Relaxed point defects in Bi4Cu4S9 (Pnma)

Each is one defect in a periodic cell, named by the atoms that it adds and removes. Nearby atoms may have rearranged, and its site needn't be the most stable one. Unless it was free, the lattice is the bulk crystal's, which may come from another functional.

S in place of one Cu atom (Bi48Cu47S109, charge +1), loosely relaxed in r2SCAN:
204
Lattice="0 0 -11.6162 0 -11.7712 0 -31.8959 0 0" pbc="T T T"
S -24.32 -8.822 -11.53
S -24.345 -4.889 -11.517
S -24.322 -0.973 -11.542
Cu -22.171 -4.908 -10.861
Cu -22.141 -8.828 -10.813
Cu -22.151 -1.062 -10.84
Cu -16.397 -8.832 -10.659
S -4.564 -8.823 -10.69
S -4.565 -4.9 -10.688
S -4.564 -0.976 -10.69
Cu -16.407 -4.921 -10.647
Cu -16.391 -0.987 -10.649
S -11.025 -10.788 -10.477
S -11.024 -6.863 -10.474
S -11.026 -2.939 -10.475
Cu -27.606 -10.794 -10.377
Bi -13.048 -8.831 -10.418
Bi -13.053 -4.904 -10.41
Bi -13.056 -0.98 -10.417
S -18.636 -8.811 -10.29
S -0.983 -8.82 -10.29
Cu -27.583 -6.865 -10.295
S -18.646 -4.922 -10.277
S -0.996 -4.903 -10.295
Cu -27.587 -2.945 -10.299
S -18.635 -0.995 -10.308
S -0.98 -0.982 -10.289
Bi -31.038 -10.786 -10.136
S -15.277 -10.786 -10.07
Bi -31.034 -6.861 -10.126
S -15.278 -6.865 -10.062
Bi -31.035 -2.943 -10.129
S -15.279 -2.946 -10.064
Bi -7.02 -8.818 -9.901
Bi -7.022 -4.895 -9.899
Bi -7.02 -0.972 -9.901
Cu -25.72 -8.817 -9.801
Cu -25.744 -4.901 -9.791
Cu -25.708 -0.983 -9.81
S -28.823 -8.812 -9.694
S -28.787 -4.906 -9.657
S -28.832 -0.991 -9.703
S -21.781 -10.829 -9.637
S -21.736 -6.845 -9.6
S -21.748 -2.996 -9.588
Bi -3.457 -10.779 -8.897
Bi -3.457 -6.856 -8.901
Bi -3.458 -2.933 -8.9
S -25.936 -10.787 -8.782
S -9.894 -10.796 -8.672
S -25.841 -6.859 -8.722
S -9.891 -6.872 -8.671
S -25.853 -2.934 -8.73
S -9.893 -2.948 -8.672
Bi -19.395 -10.793 -8.492
Bi -19.299 -6.852 -8.506
Bi -19.346 -2.929 -8.459
S -5.862 -10.787 -7.83
S -5.862 -6.864 -7.833
S -5.863 -2.941 -7.832
S -12.851 -8.833 -7.748
Bi -22.961 -8.62 -7.742
S -12.848 -4.906 -7.744
Bi -22.952 -1.085 -7.734
S -12.856 -0.983 -7.745
Cu -9.757 -8.834 -7.627
Cu -9.756 -4.91 -7.626
Cu -9.756 -0.986 -7.626
Bi -22.988 -4.868 -7.404
S -31.272 -10.786 -7.341
Bi -15.061 -10.783 -7.289
S -31.274 -6.858 -7.342
Bi -15.056 -6.872 -7.274
S -31.277 -2.948 -7.341
Bi -15.049 -2.941 -7.281
Cu -11.627 -10.79 -7.111
S -16.929 -8.827 -7.118
S -2.749 -8.82 -7.073
Cu -11.627 -6.866 -7.11
S -16.918 -4.913 -7.093
S -2.747 -4.897 -7.074
Cu -11.624 -2.943 -7.107
S -16.919 -0.984 -7.119
S -2.753 -0.972 -7.073
S -27.155 -10.799 -7.036
Bi -29.102 -8.801 -7.039
Bi -29.011 -4.914 -6.996
Bi -29.119 -1.013 -7.046
S -26.965 -6.881 -6.916
S -26.997 -2.927 -6.937
Cu -0.516 -0.986 -6.752
S -20.612 -8.907 -6.7
Cu -0.512 -8.82 -6.748
S -20.508 -4.884 -6.71
Cu -0.51 -4.905 -6.741
S -20.564 -0.963 -6.722
Cu -6.219 -8.826 -6.571
Cu -6.219 -4.903 -6.571
Cu -6.219 -0.979 -6.571
S -23.995 -10.748 -6.241
S -8.387 -8.821 -5.882
S -8.387 -4.899 -5.882
S -8.387 -0.973 -5.882
S -23.399 -6.868 -5.657
S -23.499 -2.885 -5.698
Cu -26.005 -10.792 -5.068
Cu -25.598 -6.867 -5.038
Cu -25.679 -2.945 -5.044
Cu -31.39 -10.79 -4.891
S -11.372 -10.777 -4.865
Cu -31.392 -6.867 -4.875
S -11.376 -6.856 -4.862
Cu -31.394 -2.943 -4.879
S -11.368 -2.935 -4.86
S -4.905 -8.823 -4.679
S -4.904 -4.901 -4.679
S -4.904 -0.978 -4.679
Bi -2.872 -10.784 -4.623
Cu -20.949 -9.615 -4.565
S -29.151 -6.86 -4.555
Bi -2.868 -6.86 -4.624
S -29.154 -2.951 -4.552
Bi -2.868 -2.94 -4.623
S -29.149 -10.789 -4.549
S -22.94 -10.724 -4.539
Cu -20.248 -4.85 -4.47
Cu -20.259 -1.003 -4.454
S -15.001 -10.749 -4.441
S -14.996 -6.894 -4.433
S -14.941 -2.904 -4.447
Bi -16.898 -8.824 -4.285
S -0.638 -8.829 -4.297
Bi -16.818 -4.915 -4.258
S -0.644 -4.905 -4.297
Bi -16.792 -0.987 -4.296
S -0.637 -0.979 -4.297
Bi -8.907 -10.776 -4.079
Bi -8.907 -6.856 -4.083
Bi -8.9 -2.928 -4.081
Cu -21.843 -6.907 -3.975
Cu -22.114 -2.933 -3.953
S -19.082 -10.811 -3.818
S -26.041 -8.833 -3.783
S -19.02 -6.764 -3.81
S -26.02 -4.907 -3.792
S -19.016 -2.923 -3.829
S -26.052 -0.981 -3.781
Bi -12.487 -8.816 -3.075
Bi -12.479 -4.89 -3.076
Bi -12.479 -0.967 -3.082
S -6.04 -8.833 -2.878
S -21.985 -4.902 -2.901
S -6.038 -4.909 -2.877
S -6.04 -0.985 -2.878
S -21.912 -1.026 -2.822
Bi -28.454 -8.827 -2.711
S -21.947 -8.736 -2.718
Bi -28.437 -4.909 -2.742
Bi -28.459 -0.987 -2.705
S -3.089 -10.79 -1.961
S -10.08 -8.823 -2.012
S -3.089 -6.867 -1.961
S -10.079 -4.898 -2.009
S -3.088 -2.944 -1.96
S -10.074 -0.974 -2.014
Bi -24.83 -10.76 -1.79
Cu -6.178 -10.795 -1.823
Cu -6.178 -6.871 -1.823
Cu -6.178 -2.948 -1.823
Bi -24.859 -6.846 -1.691
Bi -24.863 -2.918 -1.713
S -16.577 -8.807 -1.499
Bi -0.88 -8.826 -1.528
S -16.519 -4.87 -1.477
Bi -0.881 -4.906 -1.523
S -16.588 -0.954 -1.493
Bi -0.88 -0.982 -1.53
S -30.916 -10.789 -1.351
Cu -4.31 -8.828 -1.318
S -30.916 -6.867 -1.349
Cu -4.31 -4.905 -1.317
S -30.918 -2.942 -1.348
Cu -4.31 -0.98 -1.318
Bi -18.815 -10.855 -1.157
S -13.201 -10.776 -1.247
Bi -18.732 -6.855 -1.187
S -13.186 -6.85 -1.244
Bi -18.77 -2.968 -1.171
S -13.188 -2.912 -1.244
S -20.848 -4.909 -1.116
S -20.801 -1.079 -1.065
S -27.311 -10.784 -0.979
S -20.749 -8.758 -1.034
Cu -15.439 -10.78 -0.903
S -27.316 -6.866 -0.925
Cu -15.42 -6.867 -0.9
S -27.323 -2.937 -0.93
Cu -15.421 -2.909 -0.896
Cu -9.72 -10.786 -0.759
Cu -9.72 -6.863 -0.759
Cu -9.721 -2.938 -0.759
S -7.548 -10.784 -0.081
S -7.549 -6.861 -0.081
S -7.549 -2.937 -0.081

S in place of one Cu atom (Bi48Cu47S109, charge +3), loosely relaxed in r2SCAN:
204
Lattice="0 0 -11.6162 0 -11.7712 0 -31.8959 0 0" pbc="T T T"
S -24.372 -8.796 -11.516
S -24.334 -0.9 -11.46
S -24.361 -4.839 -11.406
Cu -22.184 -8.921 -10.856
Cu -22.178 -4.991 -10.856
Cu -22.154 -1.067 -10.824
Cu -16.437 -8.92 -10.688
S -4.583 -8.808 -10.694
Cu -16.468 -5.002 -10.684
S -4.58 -4.881 -10.693
Cu -16.405 -1.074 -10.704
S -4.581 -0.957 -10.693
S -11.034 -10.809 -10.502
Bi -13.069 -8.823 -10.455
S -11.036 -6.886 -10.5
Bi -13.067 -4.899 -10.457
S -11.036 -2.959 -10.501
Bi -13.068 -0.971 -10.46
Cu -27.637 -10.699 -10.374
S -18.68 -8.92 -10.349
S -0.998 -8.729 -10.31
Cu -27.603 -6.762 -10.268
S -18.715 -5.048 -10.337
S -1.013 -4.803 -10.303
Cu -27.59 -2.841 -10.33
S -18.652 -1.087 -10.339
S -1.003 -0.891 -10.258
S -15.305 -10.872 -10.096
Bi -31.064 -10.721 -10.098
S -15.316 -6.95 -10.098
Bi -31.07 -6.78 -10.132
S -15.324 -3.045 -10.099
Bi -31.053 -2.856 -10.097
Bi -7.051 -8.8 -9.909
Bi -7.051 -4.878 -9.907
Bi -7.052 -0.954 -9.91
Cu -25.8 -8.717 -9.812
Cu -25.79 -0.888 -9.785
S -28.84 -8.706 -9.7
Cu -25.823 -4.809 -9.748
S -28.839 -0.885 -9.688
S -21.757 -10.862 -9.598
S -21.8 -6.994 -9.551
S -28.786 -4.774 -9.639
S -21.751 -3.031 -9.583
Bi -3.484 -10.775 -8.9
Bi -3.477 -6.852 -8.92
Bi -3.481 -2.923 -8.903
S -25.953 -10.681 -8.771
S -9.909 -10.813 -8.697
S -9.904 -6.89 -8.7
S -25.859 -6.783 -8.693
S -9.908 -2.965 -8.698
S -25.859 -2.833 -8.705
Bi -19.321 -10.903 -8.555
Bi -19.324 -6.985 -8.483
Bi -19.317 -3.063 -8.497
S -5.882 -10.778 -7.833
S -12.853 -8.845 -7.782
S -5.878 -6.856 -7.844
S -12.85 -4.925 -7.783
S -5.881 -2.934 -7.836
S -12.859 -0.998 -7.78
Bi -22.895 -8.823 -7.668
Bi -22.87 -1.218 -7.672
Cu -9.779 -8.848 -7.638
Cu -9.776 -4.926 -7.641
Cu -9.775 -1.003 -7.641
Bi -22.974 -5.017 -7.487
Bi -15.052 -10.847 -7.332
S -31.286 -10.703 -7.319
Bi -15.052 -6.93 -7.346
S -31.294 -6.766 -7.344
Bi -15.049 -3 -7.348
S -31.284 -2.865 -7.317
S -16.922 -8.862 -7.159
S -16.917 -4.953 -7.151
S -16.911 -1.03 -7.163
Cu -11.643 -10.795 -7.134
S -2.764 -8.788 -7.074
Bi -29.082 -8.654 -7.064
Cu -11.639 -6.872 -7.134
S -2.766 -4.879 -7.072
Cu -11.642 -2.947 -7.134
S -2.756 -0.947 -7.066
S -27.139 -10.63 -7.049
Bi -29.052 -4.733 -7.001
Bi -29.061 -0.79 -7.019
S -27.017 -6.758 -6.914
S -26.993 -2.794 -6.918
Cu -0.53 -8.717 -6.773
Cu -0.531 -4.806 -6.76
S -20.45 -1.107 -6.764
S -20.51 -8.945 -6.734
S -20.496 -5.016 -6.73
Cu -0.518 -0.89 -6.734
Cu -6.229 -8.819 -6.574
Cu -6.229 -4.901 -6.575
Cu -6.231 -0.974 -6.576
S -8.402 -8.836 -5.9
S -8.402 -4.913 -5.9
S -8.405 -0.99 -5.901
S -23.51 -6.955 -5.729
S -23.405 -3.063 -5.749
S -23.108 -11.113 -5.574
Cu -25.605 -2.985 -5.121
Cu -25.691 -6.756 -5.046
S -25.058 -11.174 -4.92
S -11.392 -10.804 -4.888
S -11.393 -6.879 -4.887
Cu -31.405 -6.778 -4.876
S -11.392 -2.959 -4.888
Cu -31.364 -2.853 -4.855
Cu -31.351 -10.768 -4.841
S -4.916 -8.806 -4.69
Bi -2.868 -6.879 -4.682
S -4.914 -4.903 -4.691
Bi -2.895 -2.95 -4.654
S -4.928 -0.963 -4.689
Bi -2.888 -10.8 -4.647
S -14.992 -10.865 -4.471
S -29.103 -10.707 -4.481
Cu -20.261 -8.75 -4.495
S -14.991 -6.957 -4.466
S -29.17 -6.715 -4.531
Cu -20.283 -5.008 -4.477
S -14.987 -2.991 -4.471
S -29.128 -2.729 -4.484
Cu -20.236 -1.189 -4.502
Bi -16.823 -8.885 -4.324
S -0.619 -8.771 -4.318
Bi -16.808 -4.972 -4.321
S -0.636 -4.808 -4.305
Bi -16.82 -1.055 -4.334
S -0.654 -0.912 -4.269
Bi -8.926 -10.805 -4.1
Bi -8.926 -6.883 -4.103
Bi -8.926 -2.955 -4.102
Cu -22.144 -6.945 -3.973
Cu -22.046 -3.025 -3.98
Cu -21.577 -10.884 -3.942
S -25.641 -1.069 -3.871
S -19.166 -10.877 -3.83
S -19.037 -6.926 -3.833
S -26.009 -4.793 -3.767
S -19.06 -3.071 -3.831
S -26.066 -8.513 -3.585
Bi -12.492 -8.83 -3.09
Bi -12.49 -4.905 -3.083
Bi -12.494 -0.982 -3.094
S -22.027 -8.897 -2.889
S -6.042 -8.82 -2.884
S -22.022 -4.989 -2.9
S -6.032 -4.911 -2.879
S -6.069 -0.978 -2.895
S -22.001 -1.095 -2.835
Bi -28.437 -4.688 -2.723
Bi -28.49 -8.574 -2.646
Bi -28.898 -0.749 -2.536
S -3.117 -10.772 -1.973
S -10.09 -8.841 -2.026
S -3.057 -6.86 -1.968
S -10.095 -4.916 -2.021
S -3.118 -2.928 -1.973
S -10.091 -0.994 -2.028
Cu -6.184 -10.786 -1.83
Cu -6.187 -6.867 -1.824
Cu -6.186 -2.941 -1.831
Bi -24.877 -10.715 -1.665
Bi -24.925 -6.817 -1.733
Bi -0.913 -8.73 -1.562
Bi -24.77 -2.931 -1.551
S -16.61 -8.912 -1.526
S -16.598 -4.978 -1.521
Bi -0.9 -4.831 -1.536
S -16.619 -1.036 -1.53
Bi -0.971 -0.929 -1.493
S -30.947 -6.815 -1.352
S -30.928 -10.817 -1.338
S -13.216 -10.81 -1.266
Cu -4.318 -8.822 -1.32
S -13.233 -6.89 -1.266
Cu -4.318 -4.897 -1.318
S -13.238 -2.956 -1.266
S -30.927 -2.859 -1.331
Cu -4.349 -0.972 -1.326
Bi -18.819 -10.936 -1.177
Bi -18.806 -7.006 -1.167
Bi -18.811 -3.103 -1.175
S -20.875 -8.909 -1.12
S -20.873 -5.034 -1.111
S -20.84 -1.134 -1.084
S -27.373 -10.701 -0.979
Cu -15.482 -3.012 -0.957
S -27.294 -2.737 -0.967
Cu -15.451 -10.873 -0.94
Cu -15.476 -6.955 -0.946
S -27.365 -6.68 -0.866
Cu -9.729 -10.799 -0.773
Cu -9.731 -6.875 -0.771
Cu -9.729 -2.95 -0.771
S -7.56 -10.771 -0.095
S -7.563 -6.848 -0.09
S -7.56 -2.925 -0.094

S in place of one Cu atom (Bi48Cu47S109, charge -1), loosely relaxed in r2SCAN:
204
Lattice="0 0 -11.6162 0 -11.7712 0 -31.8959 0 0" pbc="T T T"
S -24.314 -8.859 -11.583
S -24.332 -4.908 -11.563
S -24.315 -0.96 -11.586
S -27.293 -10.786 -10.934
Cu -22.166 -8.828 -10.852
Cu -22.17 -4.906 -10.859
Cu -22.168 -0.984 -10.853
Cu -16.43 -8.828 -10.673
S -4.565 -8.827 -10.684
Cu -16.427 -4.904 -10.673
S -4.611 -4.899 -10.666
Cu -16.434 -0.98 -10.674
S -4.565 -0.973 -10.684
S -11.034 -10.786 -10.482
S -11.035 -6.863 -10.482
S -11.036 -2.939 -10.482
S -18.673 -8.832 -10.353
Bi -13.07 -8.822 -10.421
S -18.67 -4.909 -10.361
Bi -13.071 -4.898 -10.421
Cu -27.593 -2.953 -10.371
S -18.676 -0.985 -10.353
Bi -13.07 -0.973 -10.422
Cu -27.588 -6.864 -10.349
S -1.244 -4.904 -10.276
S -0.955 -8.909 -10.241
S -0.957 -0.899 -10.237
Bi -30.844 -10.787 -10.105
S -15.289 -10.791 -10.09
S -15.288 -6.868 -10.091
S -15.288 -2.941 -10.091
Cu -25.931 -9.091 -10.005
Bi -31.138 -6.85 -9.999
Bi -31.139 -2.955 -9.992
Cu -25.926 -0.71 -10.01
Bi -7.011 -8.824 -9.886
Bi -7.056 -4.898 -9.878
Bi -7.011 -0.973 -9.887
S -28.826 -4.903 -9.707
Cu -25.607 -4.898 -9.729
S -21.817 -10.792 -9.591
S -29.048 -8.564 -9.554
S -21.816 -6.865 -9.598
S -21.817 -2.945 -9.598
S -29.049 -1.245 -9.563
Bi -3.422 -10.78 -8.871
Bi -3.456 -6.843 -8.898
Bi -3.455 -2.943 -8.898
S -25.883 -2.829 -8.86
S -25.872 -6.968 -8.848
S -9.897 -10.795 -8.681
S -9.898 -6.872 -8.681
S -9.899 -2.946 -8.681
Bi -19.413 -10.795 -8.507
Bi -19.419 -6.878 -8.527
Bi -19.42 -2.941 -8.527
S -25.494 -10.781 -8.408
S -5.858 -10.788 -7.826
S -12.849 -8.829 -7.76
S -5.882 -6.864 -7.83
S -12.849 -4.905 -7.76
S -5.88 -2.938 -7.832
S -12.849 -0.982 -7.761
Cu -9.764 -8.833 -7.628
Cu -9.767 -4.91 -7.628
Cu -9.764 -0.985 -7.629
Bi -23.036 -8.87 -7.507
Bi -22.987 -4.906 -7.541
Bi -23.041 -0.941 -7.503
S -31.234 -10.775 -7.336
Bi -15.065 -10.792 -7.311
Bi -15.067 -6.868 -7.311
Bi -15.068 -2.944 -7.313
S -31.297 -6.839 -7.247
S -31.306 -2.949 -7.24
Cu -11.63 -10.79 -7.121
S -16.916 -8.831 -7.143
S -2.744 -8.818 -7.061
Cu -11.63 -6.866 -7.121
Bi -28.998 -4.93 -7.089
S -16.918 -4.906 -7.142
S -2.778 -4.895 -7.053
Cu -11.63 -2.944 -7.12
S -16.916 -0.981 -7.143
S -2.738 -0.971 -7.059
S -26.97 -6.871 -7.016
S -26.97 -2.957 -7.021
Bi -29.04 -1.051 -6.956
S -26.943 -10.8 -6.9
Bi -29.045 -8.812 -6.946
S -20.523 -8.833 -6.76
S -20.526 -0.979 -6.762
Cu -0.499 -8.844 -6.712
S -20.519 -4.905 -6.741
Cu -0.544 -4.903 -6.666
Cu -0.492 -0.935 -6.704
Cu -6.221 -8.827 -6.569
Cu -6.223 -4.902 -6.57
Cu -6.221 -0.979 -6.569
S -8.393 -8.826 -5.885
S -8.395 -4.9 -5.884
S -8.394 -0.974 -5.885
S -23.501 -6.86 -5.732
S -23.505 -2.953 -5.731
S -23.467 -10.79 -5.643
Cu -25.691 -6.86 -5.116
Cu -25.695 -2.956 -5.117
Cu -25.664 -10.791 -4.95
Cu -31.403 -10.788 -4.877
S -11.374 -10.788 -4.874
S -11.375 -6.864 -4.874
S -11.374 -2.94 -4.874
Cu -31.462 -6.865 -4.818
Cu -31.465 -2.944 -4.811
S -4.918 -8.82 -4.674
S -4.919 -4.899 -4.672
S -4.917 -0.979 -4.674
S -29.163 -10.795 -4.552
Bi -2.875 -10.781 -4.592
Bi -2.867 -6.852 -4.581
S -29.206 -6.841 -4.552
Bi -2.865 -2.939 -4.582
S -14.957 -10.787 -4.465
Cu -20.24 -8.813 -4.528
S -14.957 -6.867 -4.465
Cu -20.256 -4.905 -4.495
S -29.21 -2.982 -4.543
S -14.957 -2.937 -4.466
Cu -20.239 -1 -4.532
Bi -16.811 -8.824 -4.292
S -0.667 -8.845 -4.251
Bi -16.812 -4.901 -4.293
Bi -16.811 -0.978 -4.292
S -0.697 -4.906 -4.23
S -0.667 -0.961 -4.247
Bi -8.908 -10.782 -4.083
Bi -8.908 -6.859 -4.085
Bi -8.907 -2.933 -4.085
Cu -21.999 -10.788 -3.989
Cu -22.138 -6.86 -3.983
Cu -22.141 -2.941 -3.983
S -19.024 -10.789 -3.854
S -19.014 -6.864 -3.856
S -19.011 -2.943 -3.856
S -26.047 -8.774 -3.832
S -26.061 -4.91 -3.824
S -26.045 -1.039 -3.837
Bi -12.484 -8.822 -3.088
Bi -12.484 -4.898 -3.086
Bi -12.485 -0.974 -3.088
S -21.934 -8.812 -2.931
S -6.068 -8.833 -2.881
S -21.972 -4.9 -2.934
S -6.077 -4.909 -2.884
S -21.931 -0.99 -2.933
S -6.067 -0.985 -2.881
Bi -28.49 -8.773 -2.804
Bi -28.489 -1.052 -2.805
Bi -28.443 -4.914 -2.702
S -10.082 -8.828 -2.019
S -10.081 -4.903 -2.016
S -10.083 -0.979 -2.018
S -3.117 -10.79 -1.941
S -3.123 -6.863 -1.931
S -3.122 -2.948 -1.931
Bi -24.524 -10.794 -1.826
Cu -6.178 -10.795 -1.819
Bi -24.863 -6.883 -1.755
Cu -6.186 -6.872 -1.82
Bi -24.855 -2.937 -1.76
Cu -6.187 -2.947 -1.82
S -16.574 -8.828 -1.517
S -16.567 -4.904 -1.519
S -16.575 -0.98 -1.518
Bi -0.866 -8.833 -1.443
Bi -0.909 -4.904 -1.395
Bi -0.866 -0.977 -1.436
S -30.903 -10.79 -1.346
S -27.101 -10.796 -1.303
S -13.194 -10.785 -1.259
Cu -4.329 -8.827 -1.315
S -30.934 -6.871 -1.268
S -13.194 -6.862 -1.259
Cu -4.361 -4.905 -1.3
S -30.934 -2.94 -1.264
S -13.195 -2.937 -1.259
Cu -4.329 -0.983 -1.316
Bi -18.789 -10.793 -1.184
Bi -18.793 -6.861 -1.18
Bi -18.793 -2.955 -1.178
S -20.819 -8.815 -1.117
S -20.839 -4.906 -1.128
S -20.819 -0.998 -1.118
S -27.321 -6.884 -0.955
S -27.319 -2.933 -0.968
Cu -15.435 -10.79 -0.932
Cu -15.435 -6.867 -0.931
Cu -15.435 -2.943 -0.932
Cu -9.721 -10.789 -0.757
Cu -9.722 -6.866 -0.758
Cu -9.723 -2.94 -0.759
S -7.552 -10.787 -0.076
S -7.558 -6.866 -0.073
S -7.558 -2.936 -0.073

S in place of one Cu atom (Bi48Cu47S109, charge +2, atomic moments summing to 0.8 μB), loosely relaxed in r2SCAN:
204
Lattice="0 0 -11.6162 0 -11.7712 0 -31.8959 0 0" pbc="T T T"
S -24.369 -8.795 -11.52
S -24.327 -0.896 -11.467
S -24.362 -4.843 -11.406
Cu -22.182 -8.919 -10.857
Cu -22.176 -4.991 -10.859
Cu -22.149 -1.067 -10.826
Cu -16.431 -8.918 -10.689
S -4.584 -8.808 -10.693
Cu -16.465 -5 -10.683
S -4.584 -4.881 -10.692
Cu -16.404 -1.072 -10.701
S -4.586 -0.956 -10.692
S -11.035 -10.814 -10.5
Bi -13.067 -8.832 -10.454
S -11.036 -6.891 -10.497
Bi -13.066 -4.909 -10.456
S -11.037 -2.964 -10.499
Bi -13.067 -0.981 -10.461
Cu -27.644 -10.7 -10.378
S -18.674 -8.918 -10.348
S -1.004 -8.728 -10.305
Cu -27.607 -6.759 -10.268
S -18.712 -5.044 -10.339
S -1.022 -4.8 -10.3
Cu -27.59 -2.842 -10.335
S -18.651 -1.082 -10.337
S -1.01 -0.888 -10.256
S -15.297 -10.869 -10.096
Bi -31.066 -10.719 -10.094
S -15.309 -6.945 -10.097
Bi -31.075 -6.774 -10.127
S -15.316 -3.04 -10.099
Bi -31.059 -2.855 -10.096
Bi -7.052 -8.798 -9.903
Bi -7.052 -4.877 -9.902
Bi -7.055 -0.953 -9.905
Cu -25.791 -8.719 -9.812
Cu -25.774 -0.888 -9.788
S -28.849 -8.706 -9.698
Cu -25.799 -4.807 -9.728
S -28.848 -0.884 -9.687
S -21.755 -10.86 -9.596
S -21.797 -6.988 -9.553
S -28.801 -4.771 -9.64
S -21.749 -3.032 -9.584
Bi -3.486 -10.775 -8.9
Bi -3.479 -6.849 -8.918
Bi -3.485 -2.925 -8.902
S -25.959 -10.683 -8.78
S -9.912 -10.817 -8.691
S -9.905 -6.893 -8.693
S -25.867 -6.786 -8.7
S -9.91 -2.968 -8.692
S -25.866 -2.831 -8.711
Bi -19.317 -10.899 -8.558
Bi -19.321 -6.981 -8.489
Bi -19.313 -3.059 -8.502
S -5.883 -10.777 -7.835
S -12.858 -8.846 -7.782
S -5.879 -6.855 -7.844
S -12.855 -4.924 -7.784
S -5.884 -2.932 -7.837
S -12.864 -1 -7.781
Bi -22.897 -8.822 -7.673
Bi -22.873 -1.215 -7.681
Cu -9.767 -8.854 -7.643
Cu -9.767 -4.93 -7.644
Cu -9.769 -1.006 -7.643
Bi -22.971 -5.014 -7.49
Bi -15.051 -10.849 -7.333
S -31.289 -10.704 -7.318
Bi -15.051 -6.929 -7.343
S -31.293 -6.76 -7.344
Bi -15.051 -3.003 -7.347
S -31.281 -2.864 -7.318
S -16.924 -8.864 -7.16
S -16.919 -4.957 -7.153
S -16.914 -1.03 -7.163
Cu -11.644 -10.797 -7.132
S -27.144 -10.631 -7.054
S -2.762 -8.785 -7.075
Bi -29.088 -8.656 -7.059
Cu -11.64 -6.871 -7.131
S -2.769 -4.877 -7.071
Cu -11.642 -2.948 -7.13
S -2.759 -0.947 -7.067
Bi -29.059 -4.733 -7.001
Bi -29.07 -0.791 -7.018
S -27.019 -6.758 -6.914
S -26.996 -2.793 -6.919
Cu -0.527 -8.715 -6.77
Cu -0.532 -4.805 -6.758
S -20.452 -1.104 -6.771
S -20.51 -8.941 -6.733
S -20.492 -5.013 -6.731
Cu -0.521 -0.892 -6.732
Cu -6.228 -8.818 -6.573
Cu -6.228 -4.898 -6.574
Cu -6.231 -0.972 -6.576
S -8.4 -8.838 -5.899
S -8.401 -4.915 -5.899
S -8.403 -0.99 -5.9
S -23.405 -3.06 -5.755
S -23.512 -6.953 -5.731
S -23.1 -11.111 -5.589
Cu -25.602 -2.984 -5.122
Cu -25.689 -6.755 -5.047
S -25.052 -11.172 -4.929
S -11.39 -10.806 -4.887
S -11.391 -6.881 -4.885
Cu -31.412 -6.778 -4.873
S -11.39 -2.96 -4.886
Cu -31.369 -2.852 -4.861
Cu -31.355 -10.764 -4.844
S -4.915 -8.804 -4.688
Bi -2.866 -6.88 -4.679
S -4.913 -4.902 -4.691
S -4.929 -0.962 -4.689
Bi -2.889 -10.801 -4.645
Bi -2.893 -2.95 -4.65
S -14.984 -10.865 -4.471
S -29.109 -10.704 -4.475
Cu -20.258 -8.753 -4.493
S -14.984 -6.959 -4.465
S -29.177 -6.713 -4.527
Cu -20.274 -5.009 -4.48
S -14.981 -2.99 -4.469
S -29.133 -2.73 -4.482
Cu -20.233 -1.19 -4.514
Bi -16.816 -8.885 -4.325
S -0.626 -8.77 -4.315
Bi -16.799 -4.973 -4.324
S -0.645 -4.805 -4.302
Bi -16.813 -1.054 -4.334
S -0.66 -0.91 -4.267
Bi -8.924 -10.807 -4.098
Bi -8.923 -6.885 -4.1
Bi -8.924 -2.956 -4.101
Cu -22.156 -6.951 -3.97
Cu -22.053 -3.028 -3.982
Cu -21.59 -10.886 -3.941
S -25.631 -1.065 -3.87
S -19.156 -10.879 -3.836
S -19.026 -6.928 -3.833
S -26.009 -4.794 -3.766
S -19.048 -3.068 -3.834
S -26.071 -8.512 -3.583
Bi -12.492 -8.833 -3.092
Bi -12.491 -4.907 -3.085
Bi -12.495 -0.985 -3.095
S -22.028 -8.9 -2.885
S -6.043 -8.819 -2.881
S -22.012 -4.991 -2.906
S -6.034 -4.91 -2.877
S -6.076 -0.977 -2.896
S -21.998 -1.098 -2.839
Bi -28.438 -4.689 -2.725
Bi -28.495 -8.57 -2.645
Bi -28.903 -0.752 -2.535
S -3.121 -10.774 -1.972
S -10.089 -8.843 -2.028
S -3.059 -6.858 -1.966
S -10.093 -4.919 -2.022
S -3.121 -2.925 -1.972
S -10.09 -0.996 -2.03
Cu -6.192 -10.787 -1.834
Cu -6.194 -6.867 -1.826
Cu -6.194 -2.942 -1.835
Bi -24.881 -10.708 -1.674
Bi -24.928 -6.814 -1.73
Bi -0.918 -8.726 -1.558
Bi -24.767 -2.932 -1.551
S -16.609 -8.915 -1.526
S -16.597 -4.986 -1.522
Bi -0.903 -4.832 -1.534
S -16.619 -1.043 -1.53
Bi -0.976 -0.932 -1.492
S -30.95 -6.815 -1.353
S -30.932 -10.815 -1.339
S -13.214 -10.813 -1.266
Cu -4.321 -8.823 -1.319
S -13.224 -6.891 -1.266
Cu -4.324 -4.896 -1.316
S -13.235 -2.96 -1.266
S -30.929 -2.858 -1.333
Cu -4.366 -0.972 -1.324
Bi -18.815 -10.929 -1.182
Bi -18.799 -6.999 -1.165
Bi -18.802 -3.097 -1.177
S -20.867 -8.908 -1.12
S -20.867 -5.032 -1.113
S -20.835 -1.132 -1.087
S -27.377 -10.697 -0.979
Cu -15.479 -3.023 -0.953
S -27.292 -2.737 -0.967
Cu -15.45 -10.879 -0.936
Cu -15.465 -6.961 -0.941
S -27.368 -6.677 -0.864
Cu -9.727 -10.8 -0.77
Cu -9.729 -6.876 -0.768
Cu -9.728 -2.951 -0.768
S -7.559 -10.771 -0.091
S -7.563 -6.847 -0.087
S -7.56 -2.925 -0.091
